Relaxed structures: Al3Be on amorphous ZrO2

The learned potential PET-MAD made the oxide and the electrode by melting and quenching. DFT then relaxed the atoms toward forces of 0.1 eV/Å.

A periodic stack of oxide and electrode (Al63Be21O84Zr42), relaxed in r2SCAN:
210
Lattice="10.5 0 0 0 10.5 0 0 0 26.7729" pbc="T T T"
Zr 9.652 0.445 0.214
Zr 2.15 2.796 0.156
Zr 2.019 8.333 0.16
O 0.417 9.421 0.357
Zr 7.532 3.133 0.496
Zr 9.84 5.817 0.526
O 3.333 4.328 0.706
O 3.697 6.832 1.003
O 1.016 6.794 1.054
O 5.836 9.844 1.096
O 3.426 1.485 1.173
O 0.772 1.55 1.248
O 0.799 4.215 1.151
O 6.317 7.282 1.214
O 3.104 9.364 1.502
O 6.069 1.954 1.581
O 6.001 4.577 1.557
O 8.53 9.62 1.634
O 8.625 1.689 1.726
O 8.712 4.484 1.68
O 9.095 6.981 2.004
Zr 2.299 5.517 2.1
Zr 4.707 8.22 2.232
Zr 7.077 0.297 2.501
Zr 2.334 0.555 2.642
Zr 7.337 6.064 2.645
Zr 10.266 2.929 2.667
Zr 5.446 3.344 3.197
Zr 9.528 8.568 3.208
O 0.815 9.572 3.275
O 3.664 4.594 3.359
O 2.94 7.154 3.496
O 5.573 6.925 3.604
O 1.358 2.043 3.664
O 3.899 1.962 3.682
O 0.981 4.652 3.675
O 5.7 9.569 3.712
O 7.035 4.505 3.948
O 6.434 1.657 4.154
O 8.077 7.344 4.164
O 3.211 10.01 4.192
O 8.316 10.008 4.191
O 9.193 2.439 4.256
O 0.269 7.282 4.614
Zr 2.619 3.31 4.824
Zr 1.849 8.555 4.86
Zr 4.179 6.114 4.96
Zr 4.71 0.601 5.077
Zr 6.753 8.412 5.205
O 4.917 3.987 5.274
Zr 8.158 1.26 5.456
Zr 0.272 5.397 5.606
O 2.558 5.179 5.93
O 0.859 3.335 5.959
O 3.51 7.796 5.958
Zr 6.826 4.52 6.071
O 5.997 6.532 6.056
O 6.497 10.434 6.073
O 3.078 1.642 6.163
O 8.886 5.112 6.174
O 1.107 9.919 6.215
O 7.352 2.687 6.726
Zr 0.981 1.483 6.784
O 9.472 1.089 6.953
Al 3.652 8.284 7.724
Al 5.89 9.798 7.664
Al 3.509 0.642 7.873
Al 2.698 5.188 7.853
Al 6.266 7.002 7.877
Al 8.593 8.456 7.897
Al 8.69 5.581 8.034
Al 1.14 9.282 7.964
Be 7.389 2.947 8.263
Al 0.566 6.774 8.322
Al 9.468 0.67 8.741
Al 5.274 4.429 8.676
Be 1.391 0.812 9.208
Al 5.501 1.642 9.178
Al 1.412 3.294 9.289
Be 7.428 10.127 9.387
Al 4.398 6.73 9.799
Al 9.189 3.621 9.956
Be 7.758 1.691 10.082
Al 5.239 9.371 10.311
Al 7.638 7.912 10.464
Al 1.813 6.423 10.69
Al 3.32 0.77 10.795
Al 9.611 6.252 10.815
Al 0.993 9.545 10.834
Al 3.605 4.236 10.907
Al 6.79 5.179 11.03
Al 0.197 1.75 11.555
Al 5.766 2.535 11.704
Be 1.121 4.059 11.685
Al 7.625 10.396 11.802
Al 3.231 8.497 11.865
Be 8.294 2.275 12.163
Be 9.305 4.323 12.321
Be 2.52 2.456 12.371
Al 5.73 7.414 12.35
Al 9.612 8.627 12.417
Be 5.061 4.896 12.912
Al 5.231 10.131 13.063
Al 2.091 0.169 13.181
Be 2.794 4.458 13.242
Al 0.556 6.012 13.152
Al 8.237 6.514 13.458
Be 6.756 1.498 13.681
Al 7.273 3.893 13.703
Al 3.631 6.63 13.848
Al 9.209 0.891 14.085
Al 4.377 1.958 14.199
Al 1.756 2.586 14.62
Al 9.857 3.735 14.675
Al 1.468 8.058 15.024
Al 6.02 8.162 15.018
Al 9.029 8.838 15.186
Al 3.678 9.928 15.302
Al 5.899 5.41 15.391
Al 1.664 5.183 15.483
Al 6.904 0.126 15.692
Al 0.912 0.219 15.72
Be 6.362 2.743 15.685
Al 9.664 6.284 15.706
Al 3.919 3.763 16.046
Be 3.859 7.662 15.96
Be 7.992 4.257 16.052
Be 3.127 1.521 16.327
Al 8.929 1.763 16.959
Be 5.357 6.877 17.325
Al 1.161 2.44 17.439
Be 0.947 6.481 17.369
Be 7.227 5.687 17.632
Al 0.613 8.824 17.584
Al 5.08 9.258 17.614
Al 5.323 1.45 17.695
Al 9.823 4.429 17.707
Al 8.515 9.714 18.014
Be 3.405 2.774 18.168
Al 2.626 0.106 18.261
Be 0.046 0.511 18.332
Al 7.24 3.352 18.295
Al 3.051 7.357 18.303
Al 2.091 4.722 18.501
Al 4.891 4.766 18.572
Al 9.418 6.967 18.582
Al 6.901 7.709 18.934
Be 6.318 10.379 19.644
O 2.777 0.351 20.072
O 3.027 7.485 20.132
O 10.085 6.85 20.252
Zr 2.054 2.288 20.379
O 1.997 4.673 20.394
O 4.851 5.02 20.438
O 7.102 0.935 20.474
O 0.102 2.79 20.739
O 6.761 7.146 20.677
Zr 8.591 2.291 20.837
O 5.311 9.798 20.847
O 8.642 4.381 20.926
Zr 6.782 5.068 21.147
Zr 3.266 9.252 21.143
Zr 0.036 4.995 21.198
Zr 3.353 5.939 21.484
O 3.658 2.32 21.68
O 1.301 9.419 21.823
Zr 5.53 1.287 21.873
Zr 10.238 8.098 21.87
O 8.513 9.116 21.873
O 6.707 3.024 21.975
Zr 6.537 8.531 22.175
O 1.422 6.588 22.326
O 4.413 7.617 22.492
O 9.359 6.428 22.744
O 9.043 1.478 22.836
O 0.386 4.204 22.99
O 3.497 9.995 23.044
O 6.599 10.439 23.043
O 3.096 4.784 23.115
O 6.576 5.498 23.125
O 1.51 1.728 23.192
O 5.099 2.058 23.7
Zr 3.206 2.813 23.737
Zr 1.426 10.3 23.749
O 10.277 8.984 23.804
Zr 8.576 10.18 23.801
O 8.446 3.911 24.023
O 7.369 8.135 24.076
Zr 10.085 2.731 24.24
Zr 6.398 3.578 24.183
Zr 1.434 5.599 24.168
Zr 8.273 6.092 24.384
Zr 4.051 8.393 24.438
O 10.405 0.723 24.991
O 1.582 3.614 25.115
O 4.626 4.241 25.078
O 2.588 6.979 25.176
O 10.229 5.632 25.295
O 2.462 9.47 25.29
O 3.296 1.71 25.52
O 5.37 7.17 25.523
O 5.209 9.744 25.453
O 6.455 2.13 25.829
O 8.082 10.143 25.802
O 7.023 4.781 25.928
O 9.257 2.607 26.212
O 8.398 7.069 26.225
Zr 6.873 8.485 26.304
Zr 4.952 0.947 26.554
Zr 5.005 5.462 26.63

A periodic stack of oxide and electrode (Al63Be21O84Zr42), relaxed in r2SCAN:
210
Lattice="10.5 0 0 0 10.5 0 0 0 26.5512" pbc="T T T"
Zr 7.526 1.549 0.077
Zr 3.864 10.447 0.218
O 6.053 10.415 0.471
Zr 3.51 3.229 0.639
O 7.071 3.441 0.8
O 4.141 8.492 0.777
O 1.605 2.387 1
O 0.093 5.029 1.02
O 5.531 6.431 1.01
Zr 9.636 6.679 0.977
O 7.738 8.178 1.155
O 9.515 2.485 1.281
O 2.005 10.204 1.318
O 1.612 7.339 1.521
O 4.264 1.512 1.648
Zr 3.5 6.912 1.95
O 10.163 10.31 1.858
O 3.696 4.712 2.046
O 7.549 1.176 2.227
O 8.242 5.466 2.218
Zr 8.22 9.662 2.387
Zr 0.612 1.693 2.596
Zr 8.062 3.36 2.628
Zr 1.127 8.875 2.782
O 9.703 7.704 2.863
Zr 5.543 1.021 3.227
O 3.237 8.472 3.277
O 6.119 2.986 3.448
O 6.423 9.649 3.412
O 2.192 2.65 3.623
O 9.796 2.724 3.796
O 2.409 6.035 3.906
Zr 3.38 4.342 4.046
Zr 8.534 6.348 4.042
O 1.125 0.263 4.054
O 8.939 9.782 4.311
O 3.898 0.491 4.459
O 7.963 4.358 4.566
O 5.113 5.26 4.74
O 1.126 8.354 4.871
O 10.043 5.676 5.146
O 6.442 1.122 5.184
O 7.315 7.402 5.176
Zr 3.385 9.154 5.164
Zr 7.095 9.743 5.421
Zr 2.471 1.772 5.476
O 4.148 2.961 5.488
Zr 6.234 3.351 5.567
Zr 9.693 3.581 5.665
O 1.693 4.084 5.727
Zr 1.382 6.377 5.699
O 5.298 8.806 5.787
Zr 0.008 10.017 5.769
Zr 5.543 6.684 6.104
O 3.408 7.159 6.072
O 0.193 1.635 6.244
O 2.185 10.355 6.396
O 8.063 2.74 6.569
O 8.656 9.836 6.737
O 6.558 5.023 6.864
Be 1.629 4.075 7.296
Al 3.143 7.358 7.895
Be 2.733 10.226 7.87
Al 5.13 1.407 8.142
Al 0.133 2.045 8.101
Al 7.651 2.278 8.28
Be 10.137 4.456 8.28
Be 1.257 5.942 8.323
Al 0.784 8.384 8.268
Al 8.882 9.451 8.449
Al 7.329 5.196 8.476
Al 4.833 9.258 8.718
Al 2.761 2.228 8.793
Be 5.139 6.827 8.832
Al 3.565 4.923 8.99
Al 9.483 6.655 9.203
Be 6.844 0.06 9.348
Al 7.046 7.928 9.612
Be 9.053 0.899 9.768
Al 1.21 4.212 10.125
Be 6.888 3.738 10.219
Al 9.167 3.386 10.322
Al 2.471 9.577 10.329
Be 5.549 5.318 10.372
Al 1.773 6.886 10.407
Al 4.731 0.645 10.788
Al 0.932 1.42 10.769
Be 7.184 1.694 10.975
Al 9.959 9.192 10.993
Al 4.45 7.493 11.101
Be 7.755 5.511 11.204
Al 5.129 3.137 11.618
Al 10.142 6.037 11.831
Be 8.14 7.636 11.786
Al 6.895 9.836 11.835
Al 3.189 5.027 11.985
Al 9.195 1.175 12.37
Al 0.358 3.384 12.559
Al 2.991 1.811 12.729
Al 5.813 5.533 12.741
Al 7.904 3.558 12.852
Al 1.969 7.426 12.924
Al 4.133 9.546 12.947
Al 1.209 10.071 12.851
Be 8.099 6.062 13.446
Be 4.259 7.13 13.606
Al 8.967 9.274 13.631
Al 6.574 8.078 13.883
Al 5.638 3.319 14.442
Al 2.206 3.968 14.393
Al 10.477 5.675 14.431
Be 10.31 3.205 14.94
Al 5.416 0.544 14.958
Al 10.374 0.612 15.138
Be 3.57 2.218 15.136
Al 0.599 8.403 15.1
Al 2.601 0.02 15.223
Al 7.907 1.634 15.183
Al 5.652 5.952 15.426
Al 2.729 6.414 15.427
Al 8.588 7.261 15.648
Al 4.521 8.55 15.627
Al 8.257 4.461 15.676
Be 1.506 2.262 16.078
Al 7.059 9.197 16.641
Be 9.989 2.163 16.845
Be 2.383 8.43 16.825
Al 3.042 4.022 17.045
Al 6.031 3.71 17.199
Al 0.287 4.325 17.223
Be 8.721 0.485 17.302
Al 3.776 1.442 17.428
Al 10.31 8.918 17.597
Al 6.357 0.966 17.817
Al 6.838 6.649 17.852
Be 4.176 7.79 18.023
Al 8.305 2.87 18.223
Al 1.943 6.459 18.201
Al 9.462 6.405 18.288
Al 4.597 5.482 18.551
Al 2.29 10.049 18.552
Al 10.454 0.82 18.842
Al 5.787 9.219 19.174
Al 2.079 2.427 19.296
O 4.613 4.319 19.907
O 8.333 2.933 20.03
O 1.775 6.646 19.968
O 9.502 6.213 20.055
O 7.392 8.986 20.062
O 2.424 9.82 20.334
O 1.415 3.76 20.356
Zr 7.498 0.529 20.621
O 9.774 0.564 20.552
Zr 6.446 3.801 20.633
Zr 3.401 7.814 20.699
O 3.177 2.141 20.77
O 5.969 1.865 20.881
Zr 10.165 2.83 21.117
Zr 8.011 7.347 21.051
Zr 4.234 0.447 21.22
O 9.837 8.368 21.39
Zr 3.228 4.151 21.509
O 4.276 6.241 21.524
Zr 0.416 6.457 21.515
O 7.165 5.457 21.633
Zr 0.606 9.902 21.786
O 10.025 4.597 21.986
O 1.781 8.065 22.142
O 4.315 8.966 22.286
O 5.193 3.951 22.425
O 1.906 5.372 22.443
O 6.643 7.843 22.547
O 7.856 0.135 22.648
O 0.419 1.565 22.628
O 8.558 2.733 22.662
O 2.364 10.415 22.813
O 4.711 1.03 23.133
Zr 5.672 6.12 23.129
O 9.151 6.644 23.098
Zr 6.089 9.761 23.382
O 3.016 3.29 23.499
Zr 8.846 4.546 23.686
O 10.216 9.745 23.835
Zr 9.141 1.235 23.943
Zr 2.908 8.535 23.925
Zr 2.267 1.457 24.018
O 3.78 6.619 24.063
Zr 5.24 2.805 24.161
O 6.796 4.52 24.254
Zr 2.08 5.489 24.441
Zr 9.207 8.059 24.542
O 0.162 4.654 24.605
O 1.341 7.32 24.614
O 6.721 1.523 24.754
O 7.473 8.936 24.861
O 4.722 9.316 24.962
O 6.058 6.783 25.069
O 0.631 1.569 25.216
O 8.893 2.949 25.246
O 2.269 10.018 25.335
O 3.737 1.724 25.564
O 4.916 3.997 25.867
O 8.54 6.147 25.851
O 8.992 0.38 25.98
O 2.227 4.286 26.064
Zr 6.58 5.215 26.333
O 10.16 8.369 26.349
Zr 0.191 3.473 26.351
Zr 0.465 10.234 26.358
Zr 6.063 8.292 26.457

A periodic stack of oxide and electrode (Al63Be21O84Zr42), relaxed in r2SCAN:
210
Lattice="10.5 0 0 0 10.5 0 0 0 26.5436" pbc="T T T"
Zr 3.45 8.524 0.084
Zr 8.331 9.013 0.092
O 4.605 10.116 0.108
Zr 8.119 2.228 0.248
Zr 6.351 6.169 0.177
Zr 2.144 5.481 0.3
O 0.877 0.685 0.498
O 4.312 6.448 0.721
O 6.187 1.531 0.81
Zr 2.283 2.192 0.752
O 8.618 0.362 0.984
O 6.602 4.285 0.99
O 8.11 6.563 1.181
O 6.631 8.83 1.275
O 2.16 7.366 1.359
O 2.715 4.039 1.789
O 0.388 5.571 1.757
Zr 5.116 3.244 1.869
O 3.719 1.234 1.953
O 9.483 8.725 1.954
O 8.796 2.644 2.136
Zr 9.013 4.824 2.108
Zr 5.543 10.483 2.139
Zr 10.223 0.33 2.234
O 4.041 8.944 2.418
O 1.238 1.894 2.645
O 6.018 6.595 2.774
Zr 3.991 6.965 2.84
Zr 0.565 7.446 2.86
Zr 7.617 7.914 2.907
O 1.226 9.564 2.929
O 5.889 1.904 3.195
O 6.908 9.807 3.541
Zr 2.619 0.51 3.602
O 4.861 4.26 3.639
O 2.225 6.079 3.606
O 9.202 6.665 3.581
Zr 1.662 3.926 3.711
O 7.601 4.387 3.69
O 10.187 3.917 3.804
O 9.562 0.81 4.059
Zr 8.497 2.589 4.281
O 2.998 2.494 4.356
O 4.344 0.234 4.655
Zr 6.254 5.604 4.736
O 4.359 6.679 4.859
O 7.155 7.648 4.939
Zr 4.994 2.478 5.011
O 0.661 7.51 4.955
O 1.748 0.216 5.448
O 7.004 1.457 5.404
Zr 7.024 9.913 5.574
O 1.769 4.589 5.726
Zr 2.389 6.621 5.713
O 9.041 9.308 5.652
Zr 9.158 7.228 5.784
O 9.559 2.367 6.042
Zr 10.336 0.402 6.11
O 5.856 4.056 6.076
O 7.866 5.563 6.178
Zr 3.443 10.365 6.65
O 3.1 8.318 6.657
O 4.156 1.836 6.822
O 5.49 9.745 6.847
Al 1.38 4.213 7.449
Al 7.077 4.45 7.402
Al 9.178 2.688 7.767
Al 0.548 6.778 8.222
Al 3.719 2.542 8.409
Al 3.213 7.87 8.43
Al 0.91 9.471 8.498
Al 1.012 1.756 8.644
Al 7.83 7.644 8.555
Al 5.921 9.803 8.607
Al 8.72 10.412 8.628
Al 3.624 5.303 8.736
Al 6.709 1.964 8.805
Al 9.274 5.058 9.103
Be 5.471 3.916 9.314
Be 6.794 5.576 9.521
Al 3.483 10.246 9.844
Al 5.486 7.601 10.105
Al 1.313 4.503 10.26
Al 9.962 8.083 10.294
Be 2.486 1.928 10.489
Al 8.771 1.884 10.524
Be 6.869 3.648 11.025
Be 5.185 5.247 11.038
Al 2.831 6.584 11.037
Al 0.934 10.493 10.984
Al 7.772 9.522 11.112
Be 0.473 2.37 11.177
Be 9.465 4.173 11.373
Al 4.466 2.836 11.476
Al 7.469 5.993 11.877
Al 5.143 9.597 12.01
Al 0.326 6.323 12.18
Al 6.737 1.385 12.366
Al 2.516 8.93 12.519
Al 2.162 1.796 12.82
Al 10.005 8.921 12.81
Al 4.819 6.896 12.854
Al 9.629 1.107 12.999
Be 5.7 4.42 13.052
Al 3.076 4.684 13.063
Al 8.037 3.665 13.348
Al 0.3 3.726 13.36
Al 7.396 8.139 13.471
Be 1.188 7.818 14.187
Be 1.079 5.68 14.308
Be 7.068 5.825 14.394
Be 7.758 1.568 14.479
Al 3.678 0.706 14.592
Be 3.063 6.554 14.746
Al 6.145 10.186 14.713
Al 1.001 10.354 14.736
Al 5.624 2.531 14.874
Al 9.381 7.041 15.028
Al 8.825 10 15.148
Be 9.717 2.413 15.195
Al 4.902 5.035 15.341
Al 5.581 7.601 15.549
Al 3.103 8.764 15.508
Be 0.312 4.387 15.813
Be 2.489 4.757 15.767
Al 8.39 4.464 15.93
Al 1.665 2.408 16.052
Al 1.17 6.699 16.341
Be 2.425 0.195 16.73
Al 7.708 1.791 16.791
Al 4.934 0.692 17.049
Be 10.386 0.75 16.959
Be 3.505 6.521 16.977
Be 9.843 2.983 17.189
Al 9.888 8.624 17.276
Al 5.194 3.438 17.517
Al 6.487 9.009 17.657
Al 5.728 6.322 18.101
Al 10.268 5.145 18.162
Al 3.601 8.897 18.303
Be 8.61 10.408 18.341
Al 2.697 4.534 18.426
Al 3.021 1.701 18.539
Al 7.642 4.103 18.467
Al 8.241 7.232 18.797
Al 1.342 7.394 18.826
Al 1.079 10.177 18.848
Al 0.687 2.645 19.008
Zr 6.484 1.236 19.524
O 8.285 0.147 19.824
O 7.779 2.928 19.856
O 5.392 6.398 19.903
O 3.018 4.745 20.277
O 5.105 2.459 20.578
Zr 5.05 4.513 20.565
O 1.401 6.973 20.572
O 7.91 7.847 20.559
O 0.581 9.986 20.616
Zr 5.673 8.307 20.662
O 0.329 2.918 20.816
O 5.665 10.354 20.899
Zr 1.169 4.992 21.186
O 9.566 5.148 21.316
Zr 9.134 9.627 21.365
Zr 8.763 3.206 21.56
O 2.973 0.028 21.699
Zr 2.111 8.631 21.689
O 7.064 4.737 21.838
Zr 1.227 1.221 21.895
O 4.029 7.961 21.904
Zr 4.551 1.22 22.148
O 9.456 1.134 22.175
O 2.825 2.5 22.18
Zr 8.294 6.493 22.229
O 9.889 7.906 22.304
O 6.931 2.076 22.416
O 4.576 4.846 22.563
O 6.373 7.39 22.691
O 7.799 9.712 22.899
O 1.134 4.493 23.182
O 2.054 7.199 23.228
O 0.97 9.795 23.166
O 8.659 3.58 23.609
Zr 6.324 3.868 23.616
Zr 4.015 6.514 23.56
O 5.117 0.08 23.8
Zr 8.061 1.077 23.819
O 0.963 1.941 23.772
O 4.639 2.621 23.869
O 9.246 6.207 24.02
Zr 2.631 3.269 24.143
Zr 6.265 8.873 24.146
Zr 0.318 7.706 24.246
Zr 10.107 4.476 24.828
O 6.073 5.351 24.888
Zr 0.84 0.306 25.049
O 3.148 5.25 24.956
O 4.556 7.889 24.952
O 6.859 2.398 25.065
O 2.773 1.319 25.35
O 9.426 1.485 25.275
O 9.851 9.174 25.272
O 7.202 10.312 25.347
O 7.239 7.693 25.476
O 1.916 8.938 25.511
Zr 5.034 1.309 25.572
O 0.655 6.195 25.611
O 1.349 3.628 25.954
O 4.151 2.968 26.533
O 9.096 4.103 26.53

A periodic stack of oxide and electrode (Al63Be21O84Zr42), relaxed in r2SCAN:
210
Lattice="10.5 0 0 0 10.5 0 0 0 27.0405" pbc="T T T"
O 4.183 2.163 0.071
Zr 8.358 8.684 0.236
O 2.208 0.256 0.347
Zr 6.458 5.351 0.437
Zr 3.504 7.048 0.433
Zr 9.434 3.826 0.576
O 8.072 2.129 0.743
O 0.682 2.522 0.736
O 4.52 8.878 0.693
O 1.704 8.049 0.97
Zr 6.018 1.936 1.196
O 10.205 10.283 1.219
O 6.955 7.543 1.255
O 0.309 4.914 1.462
O 4.843 5.963 1.549
O 9.501 7.588 1.548
O 2.808 3.642 1.783
O 5.841 3.797 1.82
O 7.498 9.993 1.751
O 8.014 5.099 1.929
Zr 1.675 9.789 2.13
O 4.834 0.633 2.155
Zr 0.778 6.677 2.322
Zr 8.932 0.937 2.399
Zr 5.689 9.112 2.41
O 9.449 2.978 2.676
O 2.959 6.746 2.667
Zr 1.075 3.147 2.843
Zr 3.914 4.822 3.037
Zr 8.124 6.964 3.056
O 1.175 1.035 3.24
O 7.064 1.759 3.165
O 3.55 9.421 3.33
Zr 7.38 3.814 3.408
O 1.622 4.964 3.631
O 1.157 8.492 3.584
O 6.031 7.571 3.725
O 10.009 6.565 3.887
O 3.569 2.798 4.097
O 5.593 4.427 4.208
Zr 4.14 0.846 4.276
O 9.17 0.696 4.371
O 6.013 10.111 4.368
O 7.921 5.454 4.519
Zr 2.979 7.713 4.531
O 8.334 8.385 4.536
O 0.679 3.057 4.997
O 3.563 5.612 5.04
Zr 7.353 1.031 5.331
O 7.765 3.05 5.33
Zr 0.537 1.04 5.424
O 2.592 0.443 5.589
Zr 1.541 4.907 5.646
O 5.373 1.768 5.678
O 1.499 7.065 5.736
Zr 9.953 7.696 5.666
Zr 6.481 8.323 5.652
Zr 4.706 3.714 5.865
O 4.375 8.435 5.861
O 0.041 9.582 6.041
Zr 8.179 4.712 6.403
O 10.175 5.509 6.507
O 7.881 6.95 6.644
O 7.31 9.915 6.641
O 2.854 3.778 6.712
O 6.142 4.689 6.97
Be 2.685 0.389 7.145
Be 4.118 8.849 7.334
Be 10.38 9.979 7.533
Al 9.279 1.895 7.918
Al 2.736 2.733 8.161
Al 0.012 5.925 8.316
Be 1.021 1.199 8.362
Al 8.032 6.867 8.437
Al 7.935 9.985 8.351
Be 6.056 4.682 8.499
Al 4.652 0.418 8.628
Al 2.801 7.286 8.734
Be 9.806 8.327 8.855
Be 0.534 3.38 9.097
Al 5.507 8.13 9.1
Al 6.901 1.867 9.357
Al 8.55 4.215 9.397
Be 1.895 5.184 9.408
Be 4.605 2.925 9.536
Al 1.418 9.483 9.46
Be 7.816 8.342 10.096
Al 4.244 5.404 10.177
Be 6.618 6.233 10.2
Al 2.852 1.083 10.466
Be 2.406 3.397 10.465
Be 6.277 3.981 10.487
Al 10.475 1.252 10.603
Al 4.163 9.266 11.106
Al 7.996 0.022 11.27
Al 0.171 4.205 11.325
Al 9.959 8.664 11.293
Al 1.81 6.889 11.369
Al 6.596 2.086 12.144
Al 4.193 3.363 12.091
Al 8.028 4.647 12.134
Be 5.78 5.556 12.073
Al 7.349 7.468 12.203
Al 1.781 9.593 12.374
Al 1.582 2.15 12.735
Be 3.749 5.648 12.731
Al 9.904 6.447 12.798
Al 9.268 2.339 12.907
Al 4 0.761 12.991
Al 6.327 9.862 13.326
Al 1.604 4.904 13.537
Al 9.794 10.296 13.529
Be 2.631 7.206 13.629
Al 5.149 7.311 13.795
Al 5.882 4.427 14.192
Al 8.619 7.963 14.591
Al 6.701 1.724 14.821
Al 1.807 0.366 14.886
Al 9.718 4.695 15.006
Al 0.741 7.195 15.138
Al 3.581 5.316 15.318
Be 7.914 10.14 15.357
Al 1.757 3.083 15.495
Al 4.479 0.183 15.583
Be 6.048 8.838 15.604
Al 9.405 1.791 15.681
Al 3.288 8.307 15.705
Al 6.765 6.398 15.877
Al 4.541 2.797 16.066
Al 10.176 9.524 16.298
Al 7.536 3.75 16.431
Be 7.841 8.421 16.769
Al 9.524 6.524 17.193
Al 5.373 4.873 17.668
Al 3.1 6.417 17.748
Al 0.902 2.057 17.817
Al 6.161 9.808 17.943
Al 3.571 1.042 18.045
Al 2.959 3.753 18.308
Al 8.781 2.328 18.456
Al 3.541 8.909 18.479
Al 5.953 2.358 18.708
Al 0.129 4.579 18.694
Al 7.721 5.292 18.836
Al 0.908 7.691 18.783
Al 10.174 10.388 18.908
Al 5.759 7.272 18.954
Al 8.46 8.188 19.062
Be 7.622 0.274 19.581
Be 3.89 2.347 20.134
O 3.681 8.929 20.358
O 0.39 0.249 20.547
O 0.107 4.655 20.542
Zr 5.171 4.754 20.52
O 1.373 7.373 20.525
O 7.41 5.045 20.6
Zr 2.434 0.101 20.68
O 5.252 7.012 20.787
O 7.295 0.169 21.123
O 3.192 5.311 21.11
O 2.785 1.982 21.238
Zr 1.869 3.792 21.225
Zr 5.723 9.175 21.402
O 8.003 2.557 21.543
Zr 3.249 7.257 21.599
Zr 9.274 0.883 21.715
Zr 8.926 4.376 21.684
O 4.795 0.394 21.777
Zr 0.111 7.845 21.989
Zr 6.128 1.9 22.084
O 0.041 2.515 22.234
O 1.852 9.411 22.249
O 5.577 3.905 22.33
O 9.46 6.347 22.611
O 9.529 9.426 22.563
O 4.295 8.448 22.96
O 6.831 8.601 23.052
O 1.794 4.283 23.181
O 1.701 7.155 23.244
O 4.263 5.965 23.575
O 8.216 0.87 23.691
O 8.846 4.036 23.714
O 6.068 2.288 24.106
Zr 0.272 3.251 24.152
O 6.906 5.946 24.189
Zr 2.418 9.155 24.169
Zr 8.316 9.37 24.251
Zr 5.477 4.308 24.374
Zr 5.544 7.514 24.43
Zr 2.483 5.698 24.647
Zr 8.966 5.928 24.691
O 3.814 10.374 24.836
O 0.81 10 24.979
O 3.629 3.966 25.102
O 0.368 5.076 25.122
O 9.296 7.865 25.308
O 1.538 2.188 25.357
O 3.182 7.661 25.418
Zr 7.544 1.817 25.484
O 6.86 8.586 25.665
O 9.53 2.517 25.771
O 5.225 6.231 26.117
O 8.758 10.455 26.065
O 6.501 3.65 26.199
Zr 0.314 0.771 26.419
O 6.167 0.733 26.536
O 8.463 5.332 26.55
Zr 4.15 0.147 26.694
Zr 2.591 3.294 26.822
O 2.482 5.432 26.752
